Relaxed structures from a DFT study of Ga on Al's site at the 1/2⟨110⟩ edge dislocation in Al (Fm-3m)

They can include metastable forms and reference structures, such as a clean host or a free molecule. Learned potentials proposed many of the starting structures, and made any amorphous part.

The defect in the dipole's cell (Al743Ga), relaxed in PBEsol with the first 502 atoms held:
744
Lattice="44.2214 0 0 0.0733 27.8419 2.4589 0 0 9.8355" pbc="T T T"
Al 5.705 1.381 0.748
Al 17.616 1.38 0.744
Al 8.663 1.494 0.717
Al 11.652 1.538 0.703
Al 14.649 1.497 0.713
Al 38.201 0.826 0.834
Al 41.128 0.952 0.814
Al 23.516 1.069 0.798
Al 44.054 1.094 0.795
Al 2.763 1.239 0.775
Al 20.571 1.227 0.774
Al 29.549 7.71 0.784
Al 32.38 7.662 0.786
Al 35.214 7.672 0.785
Al 38.047 7.735 0.78
Al 26.724 7.805 0.781
Al 40.875 7.838 0.775
Al 23.913 7.932 0.781
Al 43.688 7.966 0.775
Al 2.254 8.104 0.787
Al 21.132 8.079 0.795
Al 18.395 8.247 0.841
Al 4.997 8.258 0.827
Al 7.69 8.405 0.917
Al 15.707 8.394 0.939
Al 10.361 8.413 1.019
Al 13.035 8.398 1.031
Al 7.086 3.719 1.524
Al 16.238 3.718 1.517
Al 10.112 3.793 1.476
Al 13.195 3.79 1.47
Al 33.798 3.027 1.644
Al 27.994 3.139 1.628
Al 30.898 3.052 1.641
Al 36.697 3.073 1.636
Al 39.597 3.172 1.621
Al 25.085 3.265 1.61
Al 42.499 3.298 1.605
Al 1.188 3.435 1.587
Al 22.164 3.411 1.589
Al 4.118 3.578 1.564
Al 19.221 3.568 1.561
Al 39.405 10.11 1.591
Al 42.198 10.234 1.595
Al 0.751 10.38 1.605
Al 22.637 10.352 1.61
Al 3.505 10.539 1.625
Al 19.889 10.521 1.634
Al 0.529 17.454 1.637
Al 3.306 17.599 1.646
Al 6.101 17.719 1.649
Al 17.312 17.719 1.646
Al 8.904 17.8 1.65
Al 11.71 17.828 1.65
Al 14.514 17.8 1.649
Al 6.241 10.697 1.658
Al 17.155 10.689 1.668
Al 8.977 10.79 1.696
Al 11.7 10.8 1.716
Al 14.421 10.78 1.704
Al 11.655 6.036 2.095
Al 8.524 6.027 2.199
Al 14.783 6.018 2.173
Al 5.454 5.922 2.335
Al 17.883 5.912 2.322
Al 32.364 5.342 2.441
Al 29.497 5.393 2.436
Al 35.23 5.352 2.439
Al 38.097 5.42 2.431
Al 26.625 5.492 2.425
Al 40.967 5.527 2.42
Al 23.745 5.62 2.411
Al 43.842 5.652 2.407
Al 2.512 5.784 2.388
Al 20.845 5.761 2.386
Al 40.745 12.508 2.413
Al 43.51 12.657 2.426
Al 2.047 12.819 2.445
Al 21.346 12.799 2.448
Al 1.468 26.739 2.443
Al 22.008 26.727 2.445
Al 4.394 26.88 2.424
Al 19.069 26.879 2.423
Al 7.321 27.003 2.404
Al 16.133 27.007 2.401
Al 4.802 12.976 2.467
Al 18.598 12.964 2.473
Al 7.563 13.094 2.491
Al 10.326 13.146 2.512
Al 13.083 13.143 2.515
Al 15.841 13.085 2.497
Al 43.249 19.729 2.456
Al 1.818 19.867 2.466
Al 4.633 19.992 2.464
Al 18.784 19.995 2.46
Al 7.463 20.091 2.46
Al 10.297 20.148 2.455
Al 13.13 20.15 2.454
Al 15.961 20.096 2.456
Al 42.76 26.595 2.463
Al 22.045 1.147 3.245
Al 1.297 1.166 3.244
Al 4.233 1.311 3.221
Al 19.095 1.305 3.219
Al 7.181 1.444 3.191
Al 16.135 1.446 3.186
Al 10.153 1.526 3.166
Al 13.155 1.528 3.164
Al 30.964 7.679 3.245
Al 33.797 7.66 3.245
Al 36.631 7.697 3.241
Al 28.135 7.753 3.241
Al 39.463 7.782 3.236
Al 25.316 7.866 3.239
Al 42.284 7.9 3.233
Al 0.865 8.034 3.237
Al 22.517 8.003 3.244
Al 42.077 14.936 3.246
Al 39.665 0.886 3.283
Al 42.591 1.023 3.263
Al 3.632 8.179 3.261
Al 19.757 8.16 3.271
Al 6.349 8.34 3.325
Al 17.047 8.333 3.343
Al 0.611 15.098 3.266
Al 20.027 15.244 3.281
Al 3.373 15.255 3.282
Al 6.145 15.385 3.292
Al 17.263 15.379 3.293
Al 8.927 15.467 3.3
Al 11.709 15.494 3.305
Al 14.488 15.464 3.302
Al 0.233 22.114 3.297
Al 3.112 22.243 3.283
Al 5.983 22.359 3.272
Al 8.851 22.444 3.263
Al 14.583 22.448 3.261
Al 17.453 22.364 3.269
Al 11.717 22.477 3.258
Al 9.027 8.428 3.433
Al 11.697 8.394 3.499
Al 14.37 8.41 3.452
Al 11.652 3.796 3.923
Al 2.65 3.506 4.036
Al 20.697 3.488 4.035
Al 17.735 3.647 4
Al 5.596 3.651 4.005
Al 8.59 3.769 3.958
Al 14.726 3.768 3.95
Al 38.005 10.061 4.05
Al 32.348 3.03 4.102
Al 35.247 3.042 4.1
Al 29.447 3.089 4.094
Al 38.147 3.118 4.088
Al 26.541 3.199 4.078
Al 41.047 3.233 4.072
Al 23.627 3.337 4.059
Al 43.952 3.366 4.055
Al 40.803 10.168 4.051
Al 24.019 10.274 4.062
Al 43.587 10.305 4.057
Al 21.261 10.434 4.079
Al 2.13 10.458 4.072
Al 4.874 10.62 4.099
Al 18.521 10.609 4.109
Al 15.787 10.747 4.146
Al 7.609 10.757 4.136
Al 43.371 17.377 4.088
Al 1.915 17.529 4.102
Al 4.702 17.663 4.107
Al 18.706 17.662 4.103
Al 7.502 17.765 4.108
Al 10.307 17.821 4.109
Al 13.113 17.821 4.108
Al 15.914 17.766 4.107
Al 42.873 24.327 4.119
Al 1.567 24.467 4.101
Al 4.472 24.598 4.084
Al 18.979 24.6 4.082
Al 7.372 24.71 4.068
Al 16.072 24.715 4.065
Al 10.271 24.779 4.057
Al 13.17 24.782 4.056
Al 10.341 10.801 4.169
Al 13.059 10.794 4.173
Al 10.096 6.039 4.586
Al 13.213 6.032 4.57
Al 6.968 5.985 4.738
Al 16.353 5.978 4.715
Al 19.376 5.836 4.822
Al 3.973 5.853 4.828
Al 11.724 27.094 4.846
Al 33.797 5.339 4.899
Al 28.062 5.438 4.89
Al 30.931 5.361 4.898
Al 36.663 5.38 4.894
Al 39.532 5.47 4.885
Al 25.187 5.554 4.878
Al 42.403 5.588 4.873
Al 1.063 5.718 4.858
Al 22.299 5.689 4.859
Al 42.129 12.58 4.878
Al 0.669 12.738 4.894
Al 3.424 12.899 4.914
Al 19.973 12.884 4.919
Al 6.181 13.042 4.938
Al 17.221 13.032 4.944
Al 0.419 19.799 4.922
Al 3.223 19.931 4.925
Al 6.047 20.046 4.921
Al 17.374 20.05 4.917
Al 8.88 20.126 4.916
Al 14.546 20.129 4.914
Al 11.713 20.156 4.913
Al 41.292 26.522 4.933
Al 44.226 26.667 4.911
Al 2.931 26.811 4.892
Al 20.538 26.804 4.893
Al 5.857 26.946 4.872
Al 17.601 26.947 4.871
Al 8.787 27.05 4.854
Al 14.664 27.054 4.852
Al 8.945 13.128 4.961
Al 14.462 13.121 4.967
Al 11.705 13.151 4.976
Al 8.663 1.494 5.635
Al 11.652 1.538 5.621
Al 14.649 1.497 5.631
Al 41.128 0.952 5.732
Al 23.516 1.069 5.716
Al 44.054 1.094 5.713
Al 2.763 1.239 5.692
Al 20.571 1.227 5.692
Al 5.705 1.381 5.666
Al 17.616 1.38 5.662
Al 29.549 7.71 5.702
Al 32.38 7.662 5.704
Al 35.214 7.672 5.702
Al 38.047 7.735 5.698
Al 26.724 7.805 5.698
Al 40.875 7.838 5.693
Al 23.913 7.932 5.698
Al 43.688 7.966 5.693
Al 2.254 8.104 5.704
Al 21.132 8.079 5.712
Al 4.997 8.258 5.745
Al 43.454 15.017 5.716
Al 1.99 15.178 5.734
Al 4.758 15.325 5.746
Al 18.647 15.317 5.747
Al 1.674 22.179 5.749
Al 4.548 22.304 5.736
Al 18.89 22.308 5.734
Al 7.418 22.407 5.726
Al 16.018 22.412 5.723
Al 10.284 22.468 5.719
Al 13.15 22.47 5.718
Al 38.201 0.826 5.752
Al 18.395 8.247 5.759
Al 7.69 8.405 5.835
Al 7.536 15.433 5.756
Al 15.876 15.428 5.757
Al 10.318 15.488 5.762
Al 13.099 15.486 5.763
Al 43.008 22.048 5.767
Al 10.361 8.413 5.937
Al 13.035 8.397 5.948
Al 15.707 8.394 5.856
Al 7.086 3.719 6.442
Al 16.238 3.718 6.435
Al 10.112 3.792 6.393
Al 13.195 3.789 6.388
Al 27.994 3.139 6.546
Al 39.597 3.172 6.539
Al 25.085 3.265 6.528
Al 42.499 3.298 6.522
Al 1.188 3.435 6.505
Al 22.164 3.411 6.507
Al 4.118 3.578 6.481
Al 19.221 3.568 6.479
Al 39.405 10.11 6.509
Al 42.198 10.234 6.512
Al 0.751 10.38 6.522
Al 22.637 10.352 6.528
Al 3.505 10.539 6.543
Al 20.435 24.532 6.55
Al 5.922 24.658 6.534
Al 17.525 24.662 6.532
Al 8.822 24.752 6.52
Al 11.72 24.79 6.514
Al 14.621 24.756 6.518
Al 33.798 3.027 6.561
Al 30.898 3.052 6.558
Al 36.697 3.073 6.554
Al 19.889 10.521 6.552
Al 6.241 10.697 6.576
Al 17.155 10.689 6.586
Al 8.977 10.79 6.614
Al 11.7 10.8 6.634
Al 14.421 10.78 6.622
Al 0.529 17.454 6.555
Al 3.306 17.599 6.564
Al 6.101 17.719 6.567
Al 17.312 17.719 6.564
Al 8.904 17.8 6.567
Al 11.71 17.828 6.567
Al 14.514 17.8 6.566
Al 0.112 24.398 6.568
Al 3.02 24.534 6.551
Al 11.655 6.036 7.013
Al 8.525 6.027 7.116
Al 14.782 6.018 7.09
Al 17.883 5.912 7.24
Al 38.097 5.42 7.349
Al 26.625 5.492 7.343
Al 40.967 5.527 7.338
Al 23.745 5.62 7.328
Al 43.842 5.652 7.325
Al 2.512 5.784 7.306
Al 20.845 5.761 7.304
Al 5.454 5.922 7.253
Al 40.745 12.508 7.331
Al 43.51 12.657 7.344
Al 4.394 26.88 7.342
Al 19.069 26.879 7.341
Al 7.321 27.003 7.321
Al 16.133 27.007 7.319
Al 10.255 27.081 7.307
Al 13.195 27.084 7.307
Al 32.364 5.342 7.358
Al 29.497 5.393 7.354
Al 35.23 5.352 7.356
Al 2.047 12.819 7.362
Al 21.346 12.799 7.365
Al 4.802 12.976 7.385
Al 18.598 12.964 7.391
Al 7.563 13.094 7.408
Al 10.326 13.146 7.43
Al 13.083 13.143 7.433
Al 15.841 13.085 7.415
Al 43.249 19.729 7.374
Al 1.818 19.867 7.383
Al 4.633 19.992 7.382
Al 18.784 19.995 7.377
Al 7.463 20.091 7.377
Al 10.297 20.148 7.373
Al 13.13 20.15 7.372
Al 15.961 20.096 7.374
Al 42.76 26.595 7.38
Al 1.468 26.739 7.361
Al 22.008 26.727 7.363
Al 4.233 1.311 8.139
Al 19.095 1.305 8.136
Al 7.181 1.444 8.108
Al 16.135 1.446 8.104
Al 10.153 1.526 8.083
Al 13.154 1.528 8.081
Al 39.665 0.886 8.2
Al 42.591 1.023 8.18
Al 22.045 1.147 8.163
Al 1.297 1.166 8.161
Al 30.964 7.68 8.162
Al 33.797 7.66 8.162
Al 36.631 7.697 8.159
Al 28.135 7.753 8.158
Al 39.463 7.782 8.153
Al 25.316 7.866 8.156
Al 42.284 7.9 8.15
Al 0.865 8.034 8.155
Al 22.518 8.003 8.161
Al 3.632 8.179 8.178
Al 19.757 8.159 8.188
Al 6.349 8.34 8.242
Al 42.077 14.936 8.164
Al 0.611 15.098 8.184
Al 20.027 15.244 8.198
Al 3.373 15.255 8.199
Al 6.145 15.385 8.21
Al 17.263 15.379 8.211
Al 8.927 15.467 8.218
Al 11.709 15.494 8.223
Al 14.488 15.464 8.22
Al 0.233 22.114 8.215
Al 3.112 22.243 8.201
Al 5.983 22.359 8.19
Al 8.851 22.444 8.18
Al 14.583 22.448 8.178
Al 17.453 22.364 8.187
Al 11.717 22.477 8.176
Al 17.047 8.334 8.26
Al 9.026 8.428 8.35
Al 11.697 8.394 8.416
Al 14.37 8.41 8.369
Al 11.652 3.796 8.841
Al 17.735 3.647 8.917
Al 5.597 3.651 8.922
Al 8.59 3.769 8.875
Al 14.726 3.768 8.867
Al 32.348 3.03 9.02
Al 35.247 3.042 9.017
Al 29.447 3.089 9.011
Al 38.147 3.118 9.005
Al 26.541 3.199 8.996
Al 41.047 3.233 8.989
Al 23.627 3.337 8.976
Al 43.952 3.366 8.972
Al 2.649 3.506 8.953
Al 20.697 3.488 8.953
Al 38.005 10.061 8.967
Al 40.803 10.168 8.969
Al 24.019 10.274 8.979
Al 43.587 10.305 8.975
Al 21.261 10.434 8.996
Al 2.13 10.458 8.99
Al 4.874 10.62 9.017
Al 18.522 10.609 9.026
Al 43.371 17.377 9.005
Al 1.915 17.529 9.019
Al 4.702 17.663 9.024
Al 18.706 17.662 9.021
Al 7.502 17.765 9.025
Al 10.307 17.821 9.026
Al 13.113 17.821 9.025
Al 15.914 17.766 9.024
Al 42.874 24.327 9.037
Al 1.567 24.467 9.018
Al 4.472 24.598 9.001
Al 18.979 24.6 8.999
Al 7.372 24.71 8.985
Al 16.072 24.715 8.983
Al 10.271 24.779 8.975
Al 13.17 24.782 8.974
Al 15.787 10.747 9.063
Al 7.609 10.757 9.053
Al 10.341 10.801 9.086
Al 13.059 10.794 9.09
Al 10.095 6.039 9.503
Al 13.213 6.032 9.488
Al 16.352 5.978 9.631
Al 19.376 5.836 9.739
Al 3.973 5.853 9.745
Al 6.968 5.985 9.654
Al 33.797 5.339 9.816
Al 28.062 5.438 9.807
Al 30.931 5.361 9.815
Al 36.663 5.38 9.811
Al 39.532 5.47 9.802
Al 25.187 5.554 9.795
Al 42.403 5.588 9.79
Al 1.063 5.718 9.775
Al 22.299 5.689 9.777
Al 42.129 12.58 9.795
Al 0.669 12.738 9.811
Al 3.424 12.899 9.832
Al 19.973 12.884 9.837
Al 0.419 19.799 9.839
Al 3.223 19.932 9.842
Al 6.047 20.046 9.838
Al 17.374 20.05 9.834
Al 8.88 20.126 9.833
Al 14.546 20.129 9.831
Al 11.713 20.156 9.83
Al 44.226 26.667 9.828
Al 2.931 26.811 9.81
Al 20.538 26.804 9.81
Al 5.857 26.946 9.79
Al 17.601 26.948 9.788
Al 8.787 27.05 9.771
Al 11.724 27.094 9.764
Al 14.664 27.054 9.77
Al 6.181 13.042 9.855
Al 17.221 13.032 9.861
Al 8.945 13.128 9.878
Al 14.462 13.122 9.884
Al 11.705 13.151 9.893
Al 41.292 26.522 9.85
Al 43.454 15.017 10.633
Al 7.418 22.407 10.643
Al 16.018 22.412 10.64
Al 10.284 22.468 10.636
Al 13.15 22.47 10.635
Al 1.99 15.178 10.651
Al 4.758 15.325 10.664
Al 18.647 15.317 10.664
Al 7.536 15.433 10.673
Al 15.876 15.428 10.674
Al 10.318 15.488 10.68
Al 13.099 15.486 10.681
Al 43.008 22.048 10.684
Al 1.674 22.179 10.666
Al 4.548 22.304 10.654
Al 18.89 22.308 10.651
Al 17.525 24.662 11.449
Al 8.822 24.751 11.437
Al 11.72 24.79 11.431
Al 14.621 24.756 11.435
Al 0.112 24.398 11.485
Al 3.02 24.534 11.468
Al 20.435 24.532 11.468
Al 5.922 24.658 11.452
Al 10.255 27.081 12.225
Al 13.195 27.084 12.224
Al 32.329 0.726 0.85
Al 35.267 0.739 0.847
Al 29.391 0.796 0.838
Al 26.455 0.919 0.818
Al 33.793 17.013 1.529
Al 36.519 17.033 1.549
Al 30.993 10.006 1.593
Al 33.797 9.986 1.592
Al 36.603 10.023 1.591
Al 28.193 10.083 1.595
Al 25.406 10.202 1.599
Al 31.077 17.007 1.553
Al 28.349 17.111 1.573
Al 39.256 17.137 1.587
Al 25.614 17.276 1.606
Al 41.995 17.297 1.618
Al 22.866 17.444 1.629
Al 20.099 17.596 1.641
Al 32.453 19.408 2.215
Al 35.125 19.398 2.223
Al 29.785 19.397 2.32
Al 37.8 19.424 2.336
Al 32.406 12.322 2.399
Al 35.187 12.331 2.398
Al 29.626 12.373 2.405
Al 37.969 12.394 2.404
Al 26.855 12.482 2.412
Al 24.096 12.632 2.426
Al 27.106 19.55 2.395
Al 40.498 19.578 2.419
Al 24.373 19.718 2.445
Al 21.594 19.865 2.459
Al 30.879 26.309 2.526
Al 33.874 26.274 2.53
Al 36.863 26.332 2.517
Al 27.91 26.418 2.496
Al 39.82 26.451 2.487
Al 24.953 26.569 2.468
Al 31.04 14.68 3.199
Al 33.796 14.663 3.187
Al 36.556 14.695 3.201
Al 28.281 14.768 3.217
Al 39.32 14.789 3.223
Al 25.529 14.913 3.238
Al 33.799 0.722 3.309
Al 30.859 0.752 3.305
Al 36.735 0.776 3.3
Al 27.923 0.853 3.288
Al 24.986 0.993 3.267
Al 22.781 15.081 3.262
Al 26.145 21.961 3.338
Al 41.55 21.98 3.323
Al 23.217 22.108 3.301
Al 20.329 22.244 3.282
Al 38.571 21.845 3.401
Al 29.187 21.824 3.456
Al 32.315 21.777 3.584
Al 35.45 21.775 3.55
Al 35.201 9.998 4.05
Al 32.44 17.014 3.998
Al 35.156 17.015 3.994
Al 29.712 17.052 4.024
Al 37.89 17.071 4.027
Al 26.98 17.188 4.05
Al 29.592 10.038 4.053
Al 32.394 9.989 4.051
Al 26.798 10.138 4.055
Al 40.625 17.215 4.062
Al 24.241 17.361 4.078
Al 21.484 17.522 4.095
Al 39.931 24.183 4.147
Al 24.824 24.308 4.124
Al 21.893 24.46 4.101
Al 30.806 24.038 4.209
Al 33.884 24.014 4.223
Al 36.943 24.056 4.189
Al 27.79 24.152 4.157
Al 31.125 19.402 4.707
Al 33.799 19.419 4.659
Al 36.467 19.388 4.737
Al 28.45 19.466 4.816
Al 39.146 19.496 4.843
Al 31.015 12.341 4.86
Al 33.796 12.32 4.856
Al 28.24 12.423 4.867
Al 36.578 12.356 4.859
Al 39.358 12.445 4.867
Al 25.474 12.554 4.877
Al 22.721 12.715 4.895
Al 25.746 19.636 4.886
Al 41.869 19.656 4.901
Al 22.988 19.793 4.914
Al 20.192 19.932 4.919
Al 26.43 26.493 4.939
Al 23.479 26.648 4.914
Al 32.375 26.281 4.99
Al 35.374 26.294 4.984
Al 29.39 26.357 4.971
Al 38.344 26.386 4.961
Al 32.419 14.667 5.65
Al 26.455 0.92 5.737
Al 29.661 14.718 5.668
Al 35.176 14.671 5.651
Al 37.939 14.733 5.671
Al 26.904 14.835 5.687
Al 40.7 14.858 5.693
Al 24.155 14.997 5.709
Al 21.406 15.165 5.731
Al 21.77 22.178 5.749
Al 32.329 0.726 5.768
Al 35.268 0.74 5.766
Al 29.39 0.796 5.756
Al 27.633 21.89 5.834
Al 40.075 21.911 5.811
Al 24.673 22.037 5.774
Al 37.025 21.797 5.934
Al 30.762 21.789 6.007
Al 33.896 21.781 6.048
Al 30.992 10.007 6.511
Al 33.797 9.986 6.509
Al 36.603 10.023 6.509
Al 28.193 10.082 6.512
Al 25.406 10.202 6.516
Al 31.08 17.032 6.467
Al 33.798 17.012 6.45
Al 36.522 17.031 6.468
Al 28.346 17.114 6.496
Al 39.258 17.136 6.504
Al 25.614 17.276 6.525
Al 41.995 17.297 6.536
Al 22.866 17.444 6.547
Al 20.098 17.596 6.56
Al 29.287 24.086 6.637
Al 38.444 24.113 6.625
Al 26.3 24.233 6.597
Al 41.407 24.255 6.59
Al 23.356 24.385 6.571
Al 32.346 24.023 6.683
Al 35.428 24.029 6.67
Al 32.468 19.426 7.112
Al 35.133 19.398 7.149
Al 29.797 19.418 7.219
Al 32.406 12.321 7.315
Al 35.187 12.33 7.315
Al 29.626 12.373 7.321
Al 37.969 12.394 7.322
Al 26.854 12.481 7.329
Al 24.096 12.632 7.344
Al 37.803 19.424 7.252
Al 27.112 19.552 7.32
Al 40.499 19.578 7.338
Al 24.375 19.718 7.362
Al 21.595 19.865 7.378
Al 30.878 26.307 7.443
Al 36.865 26.334 7.434
Al 27.908 26.42 7.415
Al 39.82 26.451 7.405
Al 24.953 26.571 7.385
Al 33.878 26.278 7.45
Al 31.04 14.676 8.114
Al 33.798 14.659 8.104
Al 36.557 14.695 8.119
Al 28.28 14.765 8.134
Al 39.321 14.789 8.141
Al 33.797 0.721 8.227
Al 30.859 0.753 8.222
Al 36.736 0.776 8.219
Al 27.923 0.852 8.206
Al 24.986 0.993 8.185
Al 25.528 14.914 8.157
Al 22.781 15.081 8.18
Al 41.55 21.98 8.241
Al 23.217 22.108 8.218
Al 20.329 22.244 8.2
Al 38.569 21.845 8.32
Al 26.14 21.965 8.257
Al 29.143 21.836 8.35
Al 32.341 21.788 8.501
Al 35.455 21.781 8.468
Al 29.712 17.041 8.936
Al 32.439 17.002 8.91
Al 35.155 17.018 8.913
Al 37.889 17.071 8.944
Al 29.591 10.038 8.97
Al 32.395 9.989 8.969
Al 35.201 9.997 8.968
Al 26.797 10.137 8.973
Al 26.983 17.193 8.968
Al 40.624 17.216 8.98
Al 24.243 17.361 8.996
Al 21.485 17.522 9.013
Al 24.824 24.309 9.042
Al 21.893 24.46 9.019
Al 30.8 24.026 9.12
Al 33.892 24.022 9.146
Al 36.944 24.058 9.108
Al 27.784 24.158 9.079
Al 39.93 24.182 9.064
Ga 31.131 19.389 9.624
Al 33.787 19.422 9.575
Al 36.462 19.39 9.654
Al 28.469 19.471 9.733
Al 31.015 12.337 9.777
Al 33.797 12.319 9.774
Al 28.239 12.42 9.784
Al 36.578 12.356 9.777
Al 39.358 12.445 9.785
Al 25.474 12.554 9.795
Al 22.72 12.714 9.813
Al 39.143 19.496 9.761
Al 25.752 19.638 9.802
Al 41.868 19.656 9.819
Al 22.991 19.793 9.831
Al 20.193 19.932 9.837
Al 23.479 26.649 9.833
Al 32.371 26.278 9.906
Al 35.376 26.295 9.905
Al 29.393 26.355 9.888
Al 38.344 26.386 9.879
Al 26.428 26.494 9.859
Al 29.66 14.709 10.583
Al 32.419 14.659 10.566
Al 35.175 14.672 10.568
Al 37.939 14.734 10.589
Al 26.904 14.835 10.603
Al 40.699 14.859 10.611
Al 24.155 14.997 10.627
Al 21.406 15.165 10.649
Al 40.075 21.911 10.729
Al 24.674 22.036 10.692
Al 21.771 22.177 10.667
Al 27.649 21.886 10.762
Al 30.738 21.777 10.893
Al 37.023 21.797 10.853
Al 33.88 21.777 10.972
Al 38.443 24.113 11.544
Al 26.302 24.229 11.516
Al 41.406 24.255 11.507
Al 23.356 24.385 11.488
Al 32.332 24.016 11.597
Al 35.424 24.024 11.59
Al 29.292 24.083 11.56
